Relaxed structures from a DFT study of these cases:
- bis(ethylcyclopentadienyl)ruthenium adsorbed on a full inhibitor layer of iodoethane (bound by EtI → C2H4* + I* + ½ H2; 2.5 per nm²) on bare Ru(0001)
- the reaction Ru(EtCp)2 → C14H17Ru* + H* (by C-H scission; Ru(EtCp)2 = bis(ethylcyclopentadienyl)ruthenium) at a full inhibitor layer of iodoethane (bound by EtI → C2H4* + I* + ½ H2; 2.5 per nm²) on bare Ru(0001)
- the reaction [I]* + Ru(EtCp)2 → EtCp* + [I]Ru(EtCp) (Ru(EtCp)2 = bis(ethylcyclopentadienyl)ruthenium) at a full inhibitor layer of iodoethane (bound by EtI → C2H4* + I* + ½ H2; 2.5 per nm²) on bare Ru(0001)
- bis(ethylcyclopentadienyl)ruthenium adsorbed on a full inhibitor layer of iodoethane (bound by EtI → C2H4* + I* + ½ H2; 2.5 per nm²), less one molecule per cell, on bare Ru(0001)
- the reaction Ru(EtCp)2 → C14H17Ru* + H* (by C-H scission; Ru(EtCp)2 = bis(ethylcyclopentadienyl)ruthenium) at a full inhibitor layer of iodoethane (bound by EtI → C2H4* + I* + ½ H2; 2.5 per nm²), less one molecule per cell, on bare Ru(0001)

They can include metastable forms and reference structures, such as a clean host or a free molecule. Learned potentials proposed many of the starting structures, and made any amorphous part.

A slab (C20H30I3Ru101), relaxed in r2SCAN+rVV10 with the first 50 atoms held:
154
Lattice="13.485 0 0 -6.7425 11.6784 0 0 0 27.5" pbc="T T F"
Ru 0 1.557 6
Ru 2.697 1.557 6
Ru 5.394 1.557 6
Ru 8.091 1.557 6
Ru 10.788 1.557 6
Ru -1.349 3.893 6
Ru 1.348 3.893 6
Ru 4.045 3.893 6
Ru 6.742 3.893 6
Ru 9.439 3.893 6
Ru -2.697 6.229 6
Ru 0 6.229 6
Ru 2.697 6.229 6
Ru 5.394 6.229 6
Ru 8.091 6.229 6
Ru -4.046 8.564 6
Ru -1.349 8.564 6
Ru 1.348 8.564 6
Ru 4.045 8.564 6
Ru 6.742 8.564 6
Ru -5.394 10.9 6
Ru -2.697 10.9 6
Ru 0 10.9 6
Ru 2.697 10.9 6
Ru 5.394 10.9 6
Ru 1.348 0.779 8.126
Ru 4.045 0.779 8.126
Ru 6.742 0.779 8.126
Ru 9.439 0.779 8.126
Ru 12.136 0.779 8.126
Ru 0 3.114 8.126
Ru 2.697 3.114 8.126
Ru 5.394 3.114 8.126
Ru 8.091 3.114 8.126
Ru 10.788 3.114 8.126
Ru -1.349 5.45 8.126
Ru 1.348 5.45 8.126
Ru 4.045 5.45 8.126
Ru 6.742 5.45 8.126
Ru 9.439 5.45 8.126
Ru -2.697 7.786 8.126
Ru 0 7.786 8.126
Ru 2.697 7.786 8.126
Ru 5.394 7.786 8.126
Ru 8.091 7.786 8.126
Ru -4.046 10.121 8.126
Ru -1.349 10.121 8.126
Ru 1.348 10.121 8.126
Ru 4.045 10.121 8.126
Ru 6.742 10.121 8.126
Ru 0.009 1.562 10.244
Ru 10.79 1.553 10.24
Ru -1.354 3.866 10.245
Ru 1.341 3.899 10.207
Ru -2.694 6.223 10.246
Ru 0.011 6.23 10.246
Ru 8.093 6.226 10.249
Ru -2.687 10.908 10.213
Ru 0.014 10.885 10.25
Ru 5.394 10.89 10.24
Ru 8.101 1.548 10.258
Ru 2.708 1.566 10.272
Ru 5.39 1.559 10.257
Ru 4.038 3.886 10.281
Ru 6.738 3.896 10.262
Ru 9.456 3.881 10.259
Ru 2.691 6.225 10.251
Ru 5.395 6.225 10.258
Ru -4.051 8.578 10.272
Ru -1.346 8.573 10.264
Ru 1.357 8.569 10.254
Ru 4.041 8.561 10.252
Ru 6.749 8.565 10.275
Ru -5.381 10.888 10.256
Ru 2.705 10.9 10.253
Ru 1.336 0.766 12.29
Ru 4.034 0.762 12.299
Ru 6.779 0.76 12.302
Ru 9.466 0.761 12.293
Ru 0.006 3.126 12.296
Ru 5.396 3.103 12.31
Ru 8.111 3.083 12.299
Ru 10.807 3.094 12.288
Ru -1.356 5.429 12.286
Ru 1.353 5.424 12.289
Ru 9.451 5.423 12.296
Ru 4.056 5.459 12.298
Ru 6.759 5.455 12.31
Ru -2.678 7.767 12.282
Ru 0.008 7.786 12.296
Ru 2.685 7.805 12.339
Ru 5.384 7.815 12.31
Ru 8.095 7.773 12.314
Ru -1.332 10.124 12.311
Ru 1.352 10.129 12.284
Ru 4.014 10.136 12.282
Ru 6.745 10.133 12.296
Ru 12.146 0.772 12.405
Ru 2.707 3.108 12.431
Ru -4.034 10.11 12.433
C 13.343 0.14 14.118
C 1.474 3.838 14.081
C -2.756 10.81 14.06
H 4.03 0.216 14.342
H 1.412 4.934 14.32
H 3.996 5.939 14.342
C 3.906 7.047 14.322
H -1.751 10.342 14.287
H 0.828 0.642 14.356
H 0.499 3.365 14.355
H 6.67 10.742 14.39
C 12.146 0.857 14.533
I 6.778 2.252 14.58
C 2.678 3.167 14.55
I 8.191 6.113 14.586
I -1.336 6.919 14.568
C -3.906 10.071 14.553
H 6.076 7.628 14.704
C 5.035 7.915 14.685
H 1.697 7.345 14.816
C 2.688 7.768 14.75
H 1.979 10.777 14.891
H 11.34 0.292 14.991
H 12.269 1.849 14.956
H 2.56 2.201 15.036
H 3.459 3.777 14.996
H -3.725 9.088 14.976
H -4.676 10.634 15.073
C 3.08 9.035 15.326
C 4.501 9.119 15.256
H 0.26 9.177 15.631
H 5.088 9.957 15.602
C 2.185 10.142 15.774
C 0.863 9.698 16.376
Ru 3.972 7.441 16.533
H 2.742 10.771 16.476
H 0.291 10.562 16.717
H 7.023 8.708 16.802
H 1.018 9.024 17.223
H 3.676 4.653 17.408
H 6.108 5.779 17.608
C 3.886 5.645 17.781
H 7.787 7.504 17.834
C 7.315 8.489 17.831
C 5.176 6.242 17.897
H 8.069 9.216 18.134
C 2.918 6.592 18.237
H 1.85 6.44 18.277
C 5.024 7.566 18.423
C 3.618 7.771 18.634
C 6.11 8.537 18.764
H 5.684 9.544 18.77
H 3.173 8.672 19.032
H 6.439 8.339 19.792

A slab (C20H30I3Ru101), relaxed in r2SCAN+rVV10 with the first 50 atoms held:
154
Lattice="13.485 0 0 -6.7425 11.6784 0 0 0 27.5" pbc="T T F"
Ru 0 1.557 6
Ru 2.697 1.557 6
Ru 5.394 1.557 6
Ru 8.091 1.557 6
Ru 10.788 1.557 6
Ru -1.349 3.893 6
Ru 1.348 3.893 6
Ru 4.045 3.893 6
Ru 6.742 3.893 6
Ru 9.439 3.893 6
Ru -2.697 6.229 6
Ru 0 6.229 6
Ru 2.697 6.229 6
Ru 5.394 6.229 6
Ru 8.091 6.229 6
Ru -4.046 8.564 6
Ru -1.349 8.564 6
Ru 1.348 8.564 6
Ru 4.045 8.564 6
Ru 6.742 8.564 6
Ru -5.394 10.9 6
Ru -2.697 10.9 6
Ru 0 10.9 6
Ru 2.697 10.9 6
Ru 5.394 10.9 6
Ru 1.348 0.779 8.126
Ru 4.045 0.779 8.126
Ru 6.742 0.779 8.126
Ru 9.439 0.779 8.126
Ru 12.136 0.779 8.126
Ru 0 3.114 8.126
Ru 2.697 3.114 8.126
Ru 5.394 3.114 8.126
Ru 8.091 3.114 8.126
Ru 10.788 3.114 8.126
Ru -1.349 5.45 8.126
Ru 1.348 5.45 8.126
Ru 4.045 5.45 8.126
Ru 6.742 5.45 8.126
Ru 9.439 5.45 8.126
Ru -2.697 7.786 8.126
Ru 0 7.786 8.126
Ru 2.697 7.786 8.126
Ru 5.394 7.786 8.126
Ru 8.091 7.786 8.126
Ru -4.046 10.121 8.126
Ru -1.349 10.121 8.126
Ru 1.348 10.121 8.126
Ru 4.045 10.121 8.126
Ru 6.742 10.121 8.126
Ru 0.006 1.561 10.246
Ru 10.79 1.553 10.243
Ru -1.355 3.869 10.248
Ru 1.341 3.897 10.207
Ru -2.695 6.222 10.25
Ru 0.009 6.23 10.247
Ru 2.694 6.221 10.249
Ru 8.094 6.227 10.248
Ru 4.042 8.561 10.247
Ru -2.687 10.907 10.212
Ru 5.391 10.889 10.24
Ru 8.103 1.548 10.259
Ru 2.71 1.566 10.269
Ru 5.392 1.558 10.256
Ru 4.038 3.885 10.277
Ru 6.739 3.896 10.261
Ru 9.456 3.884 10.262
Ru 5.396 6.225 10.255
Ru -4.05 8.578 10.271
Ru -1.347 8.573 10.262
Ru 1.358 8.568 10.253
Ru 6.749 8.568 10.271
Ru -5.382 10.888 10.256
Ru 0.014 10.886 10.251
Ru 2.706 10.902 10.259
Ru 1.338 0.764 12.29
Ru 4.035 0.761 12.297
Ru 6.78 0.762 12.303
Ru 9.466 0.763 12.298
Ru 0.007 3.126 12.294
Ru 5.396 3.102 12.307
Ru 8.112 3.085 12.3
Ru 10.806 3.096 12.291
Ru -1.354 5.434 12.293
Ru 1.355 5.42 12.285
Ru 9.449 5.427 12.304
Ru 4.068 5.455 12.297
Ru 6.761 5.457 12.306
Ru -2.678 7.769 12.283
Ru 0.008 7.786 12.293
Ru 2.679 7.784 12.321
Ru 5.38 7.818 12.303
Ru 8.094 7.778 12.312
Ru -1.337 10.125 12.308
Ru 1.352 10.128 12.287
Ru 4.009 10.132 12.294
Ru 6.749 10.135 12.293
Ru 12.147 0.779 12.41
Ru 2.709 3.109 12.429
Ru -4.034 10.111 12.434
C 13.373 0.162 14.112
C 1.478 3.831 14.081
C -2.758 10.811 14.063
H 4.03 0.215 14.345
H 0.88 0.641 14.323
H 1.405 4.923 14.319
H 4.26 5.93 14.35
C 4.016 7.014 14.324
H -1.754 10.341 14.288
H 0.509 3.351 14.359
H 6.673 10.773 14.418
C 12.215 0.936 14.534
C 2.691 3.173 14.548
I 6.759 2.274 14.575
I 8.147 6.156 14.586
I -1.309 6.974 14.576
C 5.007 8.057 14.641
C -3.909 10.072 14.554
C 2.714 7.565 14.718
H 6.081 7.93 14.673
H 1.209 10.064 14.715
H 1.792 7.012 14.809
H -1.098 1.932 14.93
H 11.406 0.419 15.035
H 2.585 2.208 15.036
H 3.462 3.796 14.995
H -3.729 9.089 14.977
C 4.291 9.206 15.142
H -4.679 10.635 15.075
C 2.899 8.901 15.227
H 4.75 10.134 15.446
H 9.447 0.07 15.616
C 1.78 9.797 15.632
H 1.077 9.226 16.245
C 2.215 11.075 16.325
Ru 4.036 7.528 16.509
H 6.86 9.208 16.615
H 1.353 11.607 16.729
H 2.908 10.869 17.146
H 4.151 4.779 17.55
H 6.398 6.247 17.628
C 7.208 9.101 17.645
H 7.816 8.195 17.692
C 4.221 5.811 17.858
C 5.415 6.59 17.911
H -5.629 9.947 17.876
C 3.136 6.638 18.286
H 2.102 6.339 18.362
C 5.085 7.908 18.366
C 3.667 7.925 18.599
C 6.03 9.041 18.612
H 5.466 9.978 18.57
H 3.104 8.773 18.959
H 6.408 8.96 19.639

A slab (C20H30I3Ru101), relaxed in r2SCAN+rVV10 with the first 50 atoms held:
154
Lattice="13.485 0 0 -6.7425 11.6784 0 0 0 27.5" pbc="T T F"
Ru 0 1.557 6
Ru 2.697 1.557 6
Ru 5.394 1.557 6
Ru 8.091 1.557 6
Ru 10.788 1.557 6
Ru -1.349 3.893 6
Ru 1.348 3.893 6
Ru 4.045 3.893 6
Ru 6.742 3.893 6
Ru 9.439 3.893 6
Ru -2.697 6.229 6
Ru 0 6.229 6
Ru 2.697 6.229 6
Ru 5.394 6.229 6
Ru 8.091 6.229 6
Ru -4.046 8.564 6
Ru -1.349 8.564 6
Ru 1.348 8.564 6
Ru 4.045 8.564 6
Ru 6.742 8.564 6
Ru -5.394 10.9 6
Ru -2.697 10.9 6
Ru 0 10.9 6
Ru 2.697 10.9 6
Ru 5.394 10.9 6
Ru 1.348 0.779 8.126
Ru 4.045 0.779 8.126
Ru 6.742 0.779 8.126
Ru 9.439 0.779 8.126
Ru 12.136 0.779 8.126
Ru 0 3.114 8.126
Ru 2.697 3.114 8.126
Ru 5.394 3.114 8.126
Ru 8.091 3.114 8.126
Ru 10.788 3.114 8.126
Ru -1.349 5.45 8.126
Ru 1.348 5.45 8.126
Ru 4.045 5.45 8.126
Ru 6.742 5.45 8.126
Ru 9.439 5.45 8.126
Ru -2.697 7.786 8.126
Ru 0 7.786 8.126
Ru 2.697 7.786 8.126
Ru 5.394 7.786 8.126
Ru 8.091 7.786 8.126
Ru -4.046 10.121 8.126
Ru -1.349 10.121 8.126
Ru 1.348 10.121 8.126
Ru 4.045 10.121 8.126
Ru 6.742 10.121 8.126
Ru 10.78 1.561 10.204
Ru 1.345 3.901 10.211
Ru -2.691 6.222 10.245
Ru 8.096 6.223 10.242
Ru 1.365 8.566 10.249
Ru -2.687 10.903 10.21
Ru 0.006 10.884 10.246
Ru 0.002 1.548 10.255
Ru 8.098 1.545 10.257
Ru 2.71 1.565 10.258
Ru 5.39 1.558 10.25
Ru -1.356 3.876 10.252
Ru 4.04 3.892 10.253
Ru 6.739 3.896 10.258
Ru 9.451 3.886 10.257
Ru 0.014 6.222 10.252
Ru 2.697 6.214 10.26
Ru 5.39 6.226 10.263
Ru -4.045 8.576 10.264
Ru -1.345 8.573 10.259
Ru 4.049 8.575 10.259
Ru 6.746 8.561 10.257
Ru -5.384 10.888 10.254
Ru 2.695 10.907 10.251
Ru 5.388 10.905 10.255
Ru 1.344 0.752 12.27
Ru 4.038 0.753 12.292
Ru 6.765 0.766 12.293
Ru 9.467 0.773 12.342
Ru 0.026 3.113 12.291
Ru 5.391 3.114 12.302
Ru 8.087 3.09 12.285
Ru 10.813 3.105 12.306
Ru -1.351 5.438 12.29
Ru 1.381 5.428 12.304
Ru 4.062 5.43 12.287
Ru 9.454 5.423 12.293
Ru 6.743 5.456 12.313
Ru -2.673 7.77 12.279
Ru 0.024 7.783 12.301
Ru 2.724 7.751 12.32
Ru 5.387 7.793 12.326
Ru 8.101 7.768 12.3
Ru -1.332 10.12 12.306
Ru 1.286 10.1 12.303
Ru 6.759 10.124 12.277
Ru 12.167 0.766 12.386
Ru 2.699 3.097 12.419
Ru 4.06 10.05 12.408
Ru -4.059 10.124 12.417
H 2.648 10.843 13.306
C 10.972 1.554 14.058
C 1.418 3.724 14.074
C 4.203 8.872 14.117
C -2.816 10.839 14.069
H 0.367 3.334 14.247
H 4.013 0.253 14.313
H 9.988 1.102 14.343
H 10.954 2.654 14.307
H -1.851 10.334 14.333
H 1.456 4.776 14.428
C 12.146 0.822 14.511
C 2.471 2.82 14.511
I 8.177 6.164 14.548
C -4.024 10.188 14.547
I 6.743 2.317 14.563
I -1.334 7.007 14.553
H 2.102 8.083 14.587
C 3.179 7.997 14.734
H 6.396 9 14.708
H 2.147 1.835 14.848
C 5.446 8.488 14.801
H 5.229 11.523 14.95
H -0.54 1.393 14.977
H -3.924 9.21 15.008
H -4.786 10.818 15.001
H 3.313 3.21 15.074
H 0.779 9.883 15.418
H 3.241 5.1 15.718
C 3.799 7.113 15.689
C 5.179 7.447 15.748
H 1.122 6.484 16.069
H 0.539 11.463 16.153
Ru 4.026 9.173 16.348
H -0.704 10.228 16.321
C 0.374 10.395 16.297
H 9.65 0.22 16.404
C 3.196 5.952 16.407
H 5.901 6.97 16.393
C 1.766 6.145 16.882
C 3.283 11.118 17.048
H 3.843 5.689 17.249
H 5.467 11.599 17.189
H 1.353 5.211 17.266
C 4.641 10.961 17.464
C 1.019 9.898 17.581
C 2.503 10.072 17.64
H 1.719 6.894 17.673
H 0.781 8.842 17.734
C 4.716 9.819 18.312
C 3.401 9.271 18.417
H 0.581 10.433 18.434
H 5.607 9.436 18.786
H 3.122 8.402 18.995

A slab (C20H30I3Ru101), relaxed in r2SCAN+rVV10 with the first 50 atoms held:
154
Lattice="13.485 0 0 -6.7425 11.6784 0 0 0 27.5" pbc="T T F"
Ru 0 1.557 6
Ru 2.697 1.557 6
Ru 5.394 1.557 6
Ru 8.091 1.557 6
Ru 10.788 1.557 6
Ru -1.349 3.893 6
Ru 1.348 3.893 6
Ru 4.045 3.893 6
Ru 6.742 3.893 6
Ru 9.439 3.893 6
Ru -2.697 6.229 6
Ru 0 6.229 6
Ru 2.697 6.229 6
Ru 5.394 6.229 6
Ru 8.091 6.229 6
Ru -4.046 8.564 6
Ru -1.349 8.564 6
Ru 1.348 8.564 6
Ru 4.045 8.564 6
Ru 6.742 8.564 6
Ru -5.394 10.9 6
Ru -2.697 10.9 6
Ru 0 10.9 6
Ru 2.697 10.9 6
Ru 5.394 10.9 6
Ru 1.348 0.779 8.126
Ru 4.045 0.779 8.126
Ru 6.742 0.779 8.126
Ru 9.439 0.779 8.126
Ru 12.136 0.779 8.126
Ru 0 3.114 8.126
Ru 2.697 3.114 8.126
Ru 5.394 3.114 8.126
Ru 8.091 3.114 8.126
Ru 10.788 3.114 8.126
Ru -1.349 5.45 8.126
Ru 1.348 5.45 8.126
Ru 4.045 5.45 8.126
Ru 6.742 5.45 8.126
Ru 9.439 5.45 8.126
Ru -2.697 7.786 8.126
Ru 0 7.786 8.126
Ru 2.697 7.786 8.126
Ru 5.394 7.786 8.126
Ru 8.091 7.786 8.126
Ru -4.046 10.121 8.126
Ru -1.349 10.121 8.126
Ru 1.348 10.121 8.126
Ru 4.045 10.121 8.126
Ru 6.742 10.121 8.126
Ru 0.009 1.561 10.245
Ru 10.789 1.554 10.232
Ru -1.353 3.872 10.245
Ru 1.34 3.899 10.207
Ru 0.008 6.227 10.244
Ru 8.096 6.224 10.246
Ru 1.364 8.566 10.247
Ru -2.689 10.905 10.212
Ru 0.009 10.885 10.244
Ru 2.703 10.907 10.24
Ru 5.385 10.888 10.24
Ru 8.1 1.549 10.254
Ru 2.71 1.561 10.265
Ru 5.387 1.558 10.251
Ru 4.037 3.888 10.257
Ru 6.741 3.897 10.259
Ru 9.457 3.884 10.257
Ru -2.693 6.221 10.251
Ru 2.697 6.22 10.258
Ru 5.392 6.224 10.261
Ru -4.048 8.577 10.269
Ru -1.346 8.571 10.26
Ru 4.046 8.576 10.257
Ru 6.745 8.561 10.268
Ru -5.379 10.887 10.251
Ru 1.338 0.758 12.288
Ru 4.035 0.758 12.296
Ru 6.764 0.769 12.291
Ru 9.47 0.784 12.31
Ru 0 3.121 12.296
Ru 5.393 3.116 12.304
Ru 8.115 3.079 12.294
Ru 10.804 3.089 12.284
Ru -1.356 5.433 12.295
Ru 1.368 5.435 12.295
Ru 4.07 5.435 12.283
Ru 9.452 5.421 12.303
Ru 6.74 5.458 12.313
Ru -2.675 7.769 12.283
Ru 0.017 7.786 12.292
Ru 2.711 7.765 12.325
Ru 5.372 7.784 12.325
Ru 8.097 7.772 12.305
Ru -1.328 10.123 12.305
Ru 1.3 10.121 12.298
Ru 6.752 10.13 12.291
Ru 12.158 0.776 12.373
Ru 2.714 3.104 12.405
Ru -4.037 10.11 12.429
Ru 4.03 10.07 12.434
H 2.659 10.912 13.354
C 1.447 3.835 14.012
C 13.338 0.152 14.109
C 4.042 8.793 14.073
C -2.756 10.815 14.062
H 1.358 4.942 14.231
H 4.028 0.223 14.338
H 0.828 0.644 14.348
H 0.476 3.348 14.305
H -1.755 10.351 14.295
H 6.622 10.762 14.411
C 12.146 0.888 14.492
C 2.661 3.215 14.523
C -3.909 10.079 14.55
I 6.757 2.298 14.558
I 8.16 6.171 14.563
I -1.282 6.988 14.568
H 1.841 8.418 14.623
C 2.876 8.105 14.705
C 5.201 8.154 14.736
H 6.226 8.493 14.67
H 11.334 0.309 14.911
H 12.259 1.883 14.914
H 2.568 2.262 15.039
H 3.417 3.87 14.95
H -3.729 9.097 14.973
H -4.682 10.643 15.065
H 0.731 10.122 15.568
C 3.329 7.134 15.671
C 4.751 7.17 15.678
H 1.954 5.529 15.901
H 9.695 0.183 16.344
H 5.395 6.565 16.298
Ru 3.972 9.112 16.285
C 2.452 6.273 16.528
C 0.379 10.538 16.516
H 0.527 11.617 16.469
H -0.695 10.355 16.589
H 1.647 6.891 16.937
H 5.564 11.498 16.929
C 3.362 11.095 16.987
H 3.921 4.844 17.239
C 4.743 10.903 17.297
C 3.193 5.55 17.644
C 1.11 9.932 17.705
C 2.599 10.089 17.668
H 0.873 8.868 17.794
C 4.851 9.777 18.166
H 2.496 4.985 18.264
H 3.731 6.252 18.283
C 3.531 9.279 18.392
H 5.765 9.376 18.576
H 0.741 10.397 18.628
H 3.267 8.43 19.005
